Relaxed structures from a DFT study of SiF2 adsorbed on bare Mo(110)

They can include metastable forms and reference structures, such as a clean host or a free molecule. Learned potentials proposed many of the starting structures, and made any amorphous part.

A slab (F2Mo64Si), relaxed in r2SCAN+rVV10 with the first 32 atoms held:
67
Lattice="10.8912 0 0 -3.6304 10.2683 0 0 0 24" pbc="T T F"
Mo 0.908 1.284 5
Mo 3.63 1.284 5
Mo 6.353 1.284 5
Mo 9.076 1.284 5
Mo 0 3.851 5
Mo 2.723 3.851 5
Mo 5.446 3.851 5
Mo 8.168 3.851 5
Mo -0.908 6.418 5
Mo 1.815 6.418 5
Mo 4.538 6.418 5
Mo 7.261 6.418 5
Mo -1.815 8.985 5
Mo 0.908 8.985 5
Mo 3.63 8.985 5
Mo 6.353 8.985 5
Mo 0 0 7.223
Mo 2.723 0 7.223
Mo 5.446 0 7.223
Mo 8.168 0 7.223
Mo -0.908 2.567 7.223
Mo 1.815 2.567 7.223
Mo 4.538 2.567 7.223
Mo 7.261 2.567 7.223
Mo -1.815 5.134 7.223
Mo 0.908 5.134 7.223
Mo 3.63 5.134 7.223
Mo 6.353 5.134 7.223
Mo -2.723 7.701 7.223
Mo 0 7.701 7.223
Mo 2.723 7.701 7.223
Mo 5.446 7.701 7.223
Mo 9.075 1.283 9.45
Mo 5.429 3.829 9.419
Mo 8.159 3.835 9.449
Mo -0.902 6.423 9.449
Mo 1.817 6.416 9.449
Mo 7.275 6.425 9.449
Mo 0.905 1.285 9.459
Mo 3.625 1.275 9.459
Mo 6.356 1.28 9.459
Mo -0.007 3.855 9.458
Mo 2.718 3.854 9.456
Mo 4.54 6.417 9.461
Mo -1.813 8.989 9.456
Mo 0.914 8.987 9.459
Mo 3.636 8.982 9.457
Mo 6.355 8.982 9.457
Mo 2.728 0.017 11.582
Mo 5.448 0.004 11.586
Mo 10.881 0.021 11.575
Mo -0.904 2.572 11.591
Mo 1.82 2.571 11.589
Mo 4.548 2.579 11.571
Mo 7.281 2.57 11.588
Mo -1.81 5.14 11.641
Mo 0.901 5.138 11.596
Mo 3.617 5.141 11.6
Mo 6.317 5.146 11.609
Mo -2.695 7.714 11.62
Mo 0.017 7.69 11.578
Mo 2.722 7.7 11.587
Mo 5.428 7.686 11.609
Mo 4.546 10.261 11.588
Si 7.515 5.939 13.592
F 7.733 7.558 13.966
F 7.621 5.357 15.071

A slab (F2Mo64Si), relaxed in r2SCAN+rVV10 with the first 32 atoms held:
67
Lattice="10.8912 0 0 -3.6304 10.2683 0 0 0 24" pbc="T T F"
Mo 0.908 1.284 5
Mo 3.63 1.284 5
Mo 6.353 1.284 5
Mo 9.076 1.284 5
Mo 0 3.851 5
Mo 2.723 3.851 5
Mo 5.446 3.851 5
Mo 8.168 3.851 5
Mo -0.908 6.418 5
Mo 1.815 6.418 5
Mo 4.538 6.418 5
Mo 7.261 6.418 5
Mo -1.815 8.985 5
Mo 0.908 8.985 5
Mo 3.63 8.985 5
Mo 6.353 8.985 5
Mo 0 0 7.223
Mo 2.723 0 7.223
Mo 5.446 0 7.223
Mo 8.168 0 7.223
Mo -0.908 2.567 7.223
Mo 1.815 2.567 7.223
Mo 4.538 2.567 7.223
Mo 7.261 2.567 7.223
Mo -1.815 5.134 7.223
Mo 0.908 5.134 7.223
Mo 3.63 5.134 7.223
Mo 6.353 5.134 7.223
Mo -2.723 7.701 7.223
Mo 0 7.701 7.223
Mo 2.723 7.701 7.223
Mo 5.446 7.701 7.223
Mo 0.893 1.26 9.419
Mo -0.011 3.837 9.449
Mo 8.168 3.849 9.45
Mo 2.725 3.866 9.449
Mo 1.818 6.424 9.45
Mo 0.906 8.985 9.448
Mo 3.629 1.285 9.461
Mo 6.349 1.288 9.457
Mo 9.072 1.285 9.459
Mo 5.442 3.851 9.457
Mo -0.901 6.412 9.458
Mo 4.541 6.421 9.456
Mo 7.264 6.416 9.459
Mo -1.81 8.981 9.456
Mo 3.63 8.992 9.459
Mo 6.347 8.976 9.459
Mo 0.007 0.013 11.571
Mo 8.172 0.004 11.587
Mo 1.838 2.536 11.608
Mo 4.53 2.546 11.609
Mo -0.911 2.587 11.588
Mo 7.251 2.571 11.588
Mo -1.811 5.139 11.591
Mo 0.912 5.143 11.641
Mo 6.376 5.131 11.575
Mo 3.634 5.163 11.621
Mo -2.721 7.707 11.589
Mo 0.005 7.696 11.596
Mo 2.707 7.714 11.579
Mo 5.459 7.711 11.582
Mo -0.896 10.258 11.6
Mo 1.814 10.267 11.587
Si 2.187 3.926 13.592
F 3.643 4.667 13.966
F 1.603 3.834 15.071

A slab (F2Mo64Si), relaxed in r2SCAN+rVV10 with the first 32 atoms held:
67
Lattice="10.8912 0 0 -3.6304 10.2683 0 0 0 24" pbc="T T F"
Mo 0.908 1.284 5
Mo 3.63 1.284 5
Mo 6.353 1.284 5
Mo 9.076 1.284 5
Mo 0 3.851 5
Mo 2.723 3.851 5
Mo 5.446 3.851 5
Mo 8.168 3.851 5
Mo -0.908 6.418 5
Mo 1.815 6.418 5
Mo 4.538 6.418 5
Mo 7.261 6.418 5
Mo -1.815 8.985 5
Mo 0.908 8.985 5
Mo 3.63 8.985 5
Mo 6.353 8.985 5
Mo 0 0 7.223
Mo 2.723 0 7.223
Mo 5.446 0 7.223
Mo 8.168 0 7.223
Mo -0.908 2.567 7.223
Mo 1.815 2.567 7.223
Mo 4.538 2.567 7.223
Mo 7.261 2.567 7.223
Mo -1.815 5.134 7.223
Mo 0.908 5.134 7.223
Mo 3.63 5.134 7.223
Mo 6.353 5.134 7.223
Mo -2.723 7.701 7.223
Mo 0 7.701 7.223
Mo 2.723 7.701 7.223
Mo 5.446 7.701 7.223
Mo 3.629 1.284 9.449
Mo -0.015 3.828 9.419
Mo -0.919 6.404 9.449
Mo 1.817 6.433 9.449
Mo 7.261 6.416 9.45
Mo 0.911 8.991 9.449
Mo 0.913 1.28 9.456
Mo 6.353 1.29 9.459
Mo 9.07 1.275 9.459
Mo 2.722 3.853 9.461
Mo 5.442 3.855 9.456
Mo 8.165 3.852 9.459
Mo 4.535 6.418 9.457
Mo -1.809 8.979 9.458
Mo 3.634 8.989 9.456
Mo 6.356 8.983 9.459
Mo 0.001 0.006 11.589
Mo 5.429 0.013 11.578
Mo 8.182 0.01 11.582
Mo -0.9 2.58 11.571
Mo 1.827 2.557 11.6
Mo 4.537 2.566 11.587
Mo 7.264 2.571 11.587
Mo 0.93 5.104 11.608
Mo 3.622 5.113 11.608
Mo 6.344 5.139 11.588
Mo -1.818 5.154 11.588
Mo -2.719 7.706 11.59
Mo 0.004 7.709 11.64
Mo 2.726 7.731 11.621
Mo 5.469 7.698 11.575
Mo -0.902 10.263 11.596
Si 1.279 6.496 13.592
F 2.734 7.237 13.965
F 0.695 6.409 15.072

A slab (F2Mo64Si), relaxed in rev-vdW-DF2 with the first 32 atoms held:
67
Lattice="10.9054 0 0 -3.6351 10.2817 0 0 0 24.0312" pbc="T T F"
Mo 0.909 1.286 5.007
Mo 3.635 1.286 5.007
Mo 6.361 1.286 5.007
Mo 9.088 1.286 5.007
Mo 0 3.856 5.007
Mo 2.727 3.856 5.007
Mo 5.453 3.856 5.007
Mo 8.179 3.856 5.007
Mo -0.909 6.426 5.007
Mo 1.817 6.426 5.007
Mo 4.544 6.426 5.007
Mo 7.27 6.426 5.007
Mo -1.817 8.997 5.007
Mo 0.909 8.997 5.007
Mo 3.635 8.997 5.007
Mo 6.361 8.997 5.007
Mo 0 0 7.232
Mo 2.727 0 7.232
Mo 5.453 0 7.232
Mo 8.179 0 7.232
Mo -0.909 2.57 7.232
Mo 1.817 2.57 7.232
Mo 4.544 2.57 7.232
Mo 7.27 2.57 7.232
Mo -1.817 5.141 7.232
Mo 0.909 5.141 7.232
Mo 3.635 5.141 7.232
Mo 6.361 5.141 7.232
Mo -2.727 7.711 7.232
Mo 0 7.711 7.232
Mo 2.727 7.711 7.232
Mo 5.453 7.711 7.232
Mo 5.437 3.836 9.429
Mo 0.907 1.287 9.469
Mo 3.63 1.277 9.47
Mo 6.365 1.283 9.47
Mo 9.087 1.285 9.461
Mo 8.17 3.842 9.46
Mo -0.007 3.86 9.467
Mo 2.722 3.86 9.467
Mo -0.903 6.431 9.46
Mo 1.819 6.424 9.46
Mo 4.546 6.425 9.471
Mo 7.284 6.434 9.46
Mo -1.816 9 9.468
Mo 0.915 8.999 9.469
Mo 3.64 8.994 9.467
Mo 6.363 8.993 9.468
Mo -0.008 0.021 11.589
Mo 2.732 0.015 11.597
Mo 5.455 0.005 11.601
Mo -0.906 2.574 11.605
Mo 1.822 2.575 11.602
Mo 4.553 2.58 11.585
Mo 7.287 2.574 11.599
Mo -1.802 5.143 11.645
Mo 0.902 5.144 11.611
Mo 3.623 5.148 11.611
Mo 6.324 5.154 11.621
Mo -2.703 7.724 11.631
Mo 0.019 7.704 11.591
Mo 2.726 7.71 11.601
Mo 5.436 7.701 11.619
Mo 4.55 10.274 11.602
Si 7.534 5.915 13.624
F 7.769 7.543 14.019
F 7.649 5.294 15.105

A slab (F2Mo64Si), relaxed in vdW-DF2 with the first 32 atoms held:
67
Lattice="11.1831 0 0 -3.7277 10.5435 0 0 0 24.6432" pbc="T T F"
Mo 0.932 1.318 5.134
Mo 3.727 1.318 5.134
Mo 6.523 1.318 5.134
Mo 9.319 1.318 5.134
Mo 0 3.954 5.134
Mo 2.796 3.954 5.134
Mo 5.592 3.954 5.134
Mo 8.387 3.954 5.134
Mo -0.932 6.59 5.134
Mo 1.864 6.59 5.134
Mo 4.66 6.59 5.134
Mo 7.456 6.59 5.134
Mo -1.864 9.226 5.134
Mo 0.932 9.226 5.134
Mo 3.727 9.226 5.134
Mo 6.523 9.226 5.134
Mo 0 0 7.417
Mo 2.796 0 7.417
Mo 5.592 0 7.417
Mo 8.387 0 7.417
Mo -0.932 2.636 7.417
Mo 1.864 2.636 7.417
Mo 4.66 2.636 7.417
Mo 7.456 2.636 7.417
Mo -1.864 5.272 7.417
Mo 0.932 5.272 7.417
Mo 3.727 5.272 7.417
Mo 6.523 5.272 7.417
Mo -2.796 7.907 7.417
Mo 0 7.907 7.417
Mo 2.796 7.907 7.417
Mo 5.592 7.907 7.417
Mo 0.93 1.319 9.714
Mo 3.722 1.309 9.715
Mo 6.526 1.314 9.714
Mo 9.318 1.318 9.704
Mo 5.574 3.934 9.673
Mo 8.374 3.941 9.705
Mo -0.008 3.959 9.712
Mo 2.791 3.958 9.712
Mo -0.925 6.595 9.704
Mo 1.866 6.588 9.704
Mo 4.666 6.585 9.718
Mo 7.472 6.596 9.71
Mo -1.864 9.228 9.713
Mo 0.938 9.228 9.714
Mo 3.732 9.224 9.71
Mo 6.526 9.222 9.712
Mo -0.006 0.021 11.886
Mo 2.802 0.017 11.895
Mo 5.592 0.006 11.897
Mo -0.928 2.639 11.9
Mo 1.868 2.641 11.899
Mo 4.67 2.648 11.883
Mo 7.469 2.637 11.89
Mo -1.842 5.27 11.946
Mo 0.92 5.277 11.907
Mo 3.723 5.277 11.906
Mo 6.489 5.293 11.946
Mo -2.773 7.923 11.925
Mo 0.019 7.901 11.887
Mo 2.796 7.906 11.898
Mo 5.567 7.906 11.909
Mo 4.667 10.537 11.899
Si 7.75 5.99 13.995
F 7.966 7.623 14.418
F 7.922 5.323 15.471
